Relaxed crystal structures

TbInSiO5 (Imma), relaxed in r2SCAN:
{"group": "Imma", "cell": {"a": 5.749, "b": 5.914, "c": 13.136}, "sites": [["Tb", "4a", 0, 0, 0], ["In", "4c", 0.25, 0.25, 0.25], ["Si", "4e", 0, 0.25, 0.6302], ["O", "4e", 0, 0.25, 0.1301], ["O", "8h", 0, 0.0086, 0.6946], ["O", "8i", 0.2373, 0.25, 0.5614]]}

TbInSiO5 (C2/c), relaxed in r2SCAN:
{"group": "C2/c", "cell": {"a": 14.234, "b": 6.693, "c": 10.219, "beta": 122.08}, "sites": [["Tb", "8f", 0.5359, 0.7547, 0.4641], ["In", "8f", 0.1417, 0.3792, 0.8399], ["Si", "8f", 0.3146, 0.5879, 0.1962], ["O", "8f", 0.4083, 0.5069, 0.3648], ["O", "8f", 0.3746, 0.787, 0.1762], ["O", "8f", 0.1997, 0.6405, 0.1842], ["O", "8f", 0.2962, 0.4233, 0.0663], ["O", "8f", 0.0191, 0.4038, 0.8949]]}

TbInSiO5 (P21/c), relaxed in r2SCAN:
{"group": "P2_1/c", "cell": {"a": 8.959, "b": 6.79, "c": 6.604, "beta": 106.35}, "sites": [["Tb", "4e", 0.1277, 0.1329, 0.4372], ["In", "4e", 0.513, 0.652, 0.2056], ["Si", "4e", 0.2067, 0.5885, 0.4685], ["O", "4e", 0.2346, 0.4308, 0.667], ["O", "4e", 0.1166, 0.4458, 0.2745], ["O", "4e", 0.3804, 0.6527, 0.4599], ["O", "4e", 0.104, 0.7756, 0.4899], ["O", "4e", 0.395, 0.3912, 0.0885]]}

TbInSiO5 (C2/c), relaxed in r2SCAN:
{"group": "C2/c", "cell": {"a": 6.645, "b": 9.082, "c": 6.988, "beta": 110.51}, "sites": [["Tb", "4e", 0, 0.1579, 0.25], ["In", "4b", 0.5, 0, 0.5], ["Si", "4e", 0, 0.1791, 0.75], ["O", "4e", 0.5, 0.105, 0.75], ["O", "8f", 0.1535, 0.0672, 0.9256], ["O", "8f", 0.3707, 0.2169, 0.3596]]}

TbInSiO5 (P21/c), relaxed in r2SCAN:
{"group": "P2_1/n", "cell": {"a": 7.721, "b": 11.045, "c": 5.389, "beta": 109.34}, "sites": [["Tb", "4e", 0.1719, 0.1071, 0.1272], ["In", "4e", 0.8093, 0.0835, 0.3661], ["Si", "4e", 0.0304, 0.3559, 0.2173], ["O", "4e", 0.9864, 0.2249, 0.3212], ["O", "4e", 0.8442, 0.4272, 0.0542], ["O", "4e", 0.1402, 0.3086, 1.0162], ["O", "4e", 0.1632, 0.4409, 0.4492], ["O", "4e", 0.004, 0.9698, 0.2526]]}

TbInSiO5 (P212121), relaxed in r2SCAN:
{"group": "P2_12_12_1", "cell": {"a": 7.614, "b": 6.487, "c": 8.461}, "sites": [["Tb", "4a", 0.415, 0.7326, 0.0957], ["In", "4a", 0.9942, -0.0026, 0.2576], ["Si", "4a", 0.342, 0.2702, 0.0662], ["O", "4a", 0.1689, 0.2365, 0.1781], ["O", "4a", 0.4892, 0.3755, 0.1829], ["O", "4a", 0.3134, 0.4525, 0.9359], ["O", "4a", 0.3892, 0.0493, 0.9875], ["O", "4a", 0.8828, 0.2608, 0.3826]]}

CdInSiO4F (P212121), no spin, relaxed in r2SCAN:
{"group": "P2_12_12_1", "cell": {"a": 7.229, "b": 6.183, "c": 8.832}, "sites": [["Cd", "4a", 0.532, 0.7792, 0.1227], ["In", "4a", 0.9903, -0.0017, 0.2596], ["Si", "4a", 0.3482, 0.2859, 0.0485], ["O", "4a", 0.1839, 0.2324, 0.1773], ["O", "4a", 0.5022, 0.4164, 0.1492], ["O", "4a", 0.2934, 0.452, 0.9122], ["O", "4a", 0.405, 0.0481, 0.9802], ["F", "4a", 0.8567, 0.2678, 0.3709]]}

TbInSiO5 (C2/c), relaxed in r2SCAN:
{"group": "C2/c", "cell": {"a": 17.617, "b": 7.376, "c": 6.319, "beta": 106.04}, "sites": [["Tb", "8f", 0.8118, 0.903, 0.3824], ["In", "4e", 0, 0.3757, 0.25], ["In", "4e", 0, 0.926, 0.25], ["Si", "8f", 0.849, 0.3241, 0.4439], ["O", "8f", 0.8757, 0.1514, 0.6121], ["O", "8f", 0.8125, 0.2182, 0.2102], ["O", "8f", 0.9262, 0.4481, 0.4562], ["O", "8f", 0.7774, 0.4397, 0.4834], ["O", "8f", 0.9543, 0.152, 0.0298]]}

TbInSiO5 (P21/c), relaxed in r2SCAN:
{"group": "P2_1/c", "cell": {"a": 8.827, "b": 7.375, "c": 6.38, "beta": 108.13}, "sites": [["Tb", "4e", 0.1178, 0.1577, 0.3991], ["In", "4e", 0.5013, 0.6525, 0.1935], ["Si", "4e", 0.2034, 0.5709, 0.4496], ["O", "4e", 0.2478, 0.4145, 0.6421], ["O", "4e", 0.1143, 0.4546, 0.2285], ["O", "4e", 0.3671, 0.6651, 0.4391], ["O", "4e", 0.0719, 0.7089, 0.4767], ["O", "4e", 0.3992, 0.3906, 0.0896]]}

TbInSiO5 (C2/c), relaxed in r2SCAN:
{"group": "I2/a", "cell": {"a": 12.376, "b": 6.749, "c": 10.624, "beta": 106.55}, "sites": [["In", "8f", 0.2044, 1.0042, 0.1957], ["Tb", "8f", 0.1006, 0.1472, 0.4431], ["Si", "8f", 0.0756, 0.6525, 0.3854], ["O", "8f", 0.0498, 0.8356, 0.4705], ["O", "8f", 0.961, 0.5745, 0.2784], ["O", "8f", 0.1688, 0.7091, 0.3076], ["O", "8f", 0.1256, 0.4748, 0.4893], ["O", "8f", 0.2598, 0.1629, 0.3704]]}

TbInSiO5 (Pbca), relaxed in r2SCAN:
{"group": "Pbca", "cell": {"a": 17.613, "b": 6.699, "c": 6.622}, "sites": [["Tb", "8c", 0.8154, 0.1062, 0.5841], ["In", "8c", 0.0087, 0.6585, 0.1914], ["Si", "8c", 0.8584, 0.5806, 0.573], ["O", "8c", 0.8715, 0.4352, 0.7706], ["O", "8c", 0.8116, 0.4325, 0.4223], ["O", "8c", 0.9412, 0.6523, 0.4947], ["O", "8c", 0.803, 0.7637, 0.6296], ["O", "8c", 0.9477, 0.3957, 0.1304]]}

TbInSiO5 (C2/c), relaxed in r2SCAN+rVV10:
{"group": "C2/c", "cell": {"a": 14.2, "b": 6.667, "c": 10.181, "beta": 122.08}, "sites": [["Tb", "8f", 0.5358, 0.7545, 0.4631], ["In", "8f", 0.1413, 0.3775, 0.8393], ["Si", "8f", 0.3147, 0.5881, 0.1955], ["O", "8f", 0.4086, 0.5051, 0.364], ["O", "8f", 0.3751, 0.7885, 0.1772], ["O", "8f", 0.1996, 0.6402, 0.1836], ["O", "8f", 0.2969, 0.4247, 0.0644], ["O", "8f", 0.0195, 0.4029, 0.8955]]}

TbInSiO5 (P21/c), relaxed in r2SCAN+rVV10:
{"group": "P2_1/c", "cell": {"a": 8.928, "b": 6.775, "c": 6.583, "beta": 106.36}, "sites": [["Tb", "4e", 0.1271, 0.1328, 0.4361], ["In", "4e", 0.5132, 0.6524, 0.2051], ["Si", "4e", 0.2069, 0.5885, 0.4677], ["O", "4e", 0.2347, 0.4305, 0.6666], ["O", "4e", 0.1154, 0.4458, 0.2737], ["O", "4e", 0.381, 0.6521, 0.4583], ["O", "4e", 0.1048, 0.7763, 0.4905], ["O", "4e", 0.3944, 0.3917, 0.0882]]}

NdInSiO5 (C2/c), no spin, relaxed in r2SCAN:
{"group": "C2/c", "cell": {"a": 14.33, "b": 6.8, "c": 10.471, "beta": 122.03}, "sites": [["Nd", "8f", 0.537, 0.7538, 0.4626], ["In", "8f", 0.1426, 0.3785, 0.8401], ["Si", "8f", 0.3132, 0.5844, 0.1952], ["O", "8f", 0.4077, 0.5006, 0.3572], ["O", "8f", 0.369, 0.7862, 0.1755], ["O", "8f", 0.2009, 0.6314, 0.1901], ["O", "8f", 0.2938, 0.4234, 0.0663], ["O", "8f", 0.0195, 0.4026, 0.8909]]}

NdInSiO5 (P21/c), no spin, relaxed in r2SCAN:
{"group": "P2_1/c", "cell": {"a": 9.16, "b": 6.993, "c": 6.671, "beta": 108.38}, "sites": [["Nd", "4e", 0.1211, 0.134, 0.4092], ["In", "4e", 0.5106, 0.6541, 0.2009], ["Si", "4e", 0.213, 0.5859, 0.4565], ["O", "4e", 0.2462, 0.4324, 0.6534], ["O", "4e", 0.1274, 0.4498, 0.2562], ["O", "4e", 0.3782, 0.6632, 0.4487], ["O", "4e", 0.0932, 0.7511, 0.4644], ["O", "4e", 0.3998, 0.3925, 0.0901]]}

TbInSiO5 (P-1), relaxed in r2SCAN+rVV10:
{"group": "P-1", "cell": {"a": 6.572, "b": 6.726, "c": 9.308, "alpha": 73.91, "beta": 84.88, "gamma": 88.53}, "sites": [["Tb", "2i", 0.0791, 0.7808, 0.6437], ["Tb", "2i", 0.3134, 0.295, 0.6109], ["In", "1a", 0, 0, 0], ["In", "1d", 0.5, 0, 0], ["In", "2i", 0.2276, 0.4379, 0.9553], ["Si", "2i", 0.1587, 0.7267, 0.3187], ["Si", "2i", 0.4805, 0.2443, 0.2707], ["O", "2i", 0.0082, 0.4443, 0.6859], ["O", "2i", 0.0101, 0.8808, 0.3915], ["O", "2i", 0.0328, 0.7119, 0.9096], ["O", "2i", 0.2433, 0.8503, 0.1485], ["O", "2i", 0.2586, 0.1588, 0.8771], ["O", "2i", 0.2716, 0.2447, 0.3711], ["O", "2i", 0.3313, 0.6464, 0.4361], ["O", "2i", 0.3725, 0.5569, 0.7367], ["O", "2i", 0.3762, 0.9516, 0.6645], ["O", "2i", 0.4576, 0.2758, 0.0896]]}
